Relaxed structures: P42/mnm MoO2(001) on Fm-3m Cu(100)

1 cell of MoO2(001) on 4 of Cu(100), with [010] along [011]; the film is strained by +2.8% and +2.8% in the plane and −1.5% along its normal. The learned potential PET-MAD placed the film on the substrate, for up to three pairs of terminations. DFT then relaxed up to 6 Å on each side of the interface, with the rest of the substrate held and the rest of the film rigid, and the same atoms of each slab alone.

The strained slab of P42/mnm MoO2(001) alone (9 Mo and 18 O atoms), relaxed in r2SCAN+rVV10:
27
Lattice="5.0479 0 0 0 5.0479 0 0 0 24" pbc="T T F"
O 2.471 2.574 6.686
O 0.044 5 6.685
Mo 3.781 1.263 6.863
O 2.661 0.144 7.98
O 4.9 2.382 7.98
Mo 1.258 3.787 8.017
O 2.368 2.678 9.295
O 0.147 4.896 9.295
Mo 3.782 1.262 9.374
Mo 1.258 3.786 10.534
O 2.669 0.152 10.63
O 4.894 2.373 10.63
Mo 3.783 1.261 11.964
O 2.365 2.685 11.964
O 0.148 4.891 11.963
O 2.682 0.163 13.351
O 4.881 2.357 13.351
Mo 1.26 3.787 13.52
Mo 3.784 1.26 14.701
O 2.37 2.674 14.725
O 0.143 4.895 14.726
O 2.66 0.142 16.014
O 4.905 2.381 16.013
Mo 1.263 3.784 16.023
Mo 3.783 1.262 17.121
O 2.474 2.579 17.352
O 0.044 5.004 17.355
